Relaxed crystal structures

CoBe (Pm-3m), no spin, relaxed in PBE:
{"group": "Pm-3m", "cell": {"a": 2.591}, "sites": [["Be", "1a", 0, 0, 0], ["Co", "1b", 0.5, 0.5, 0.5]]}
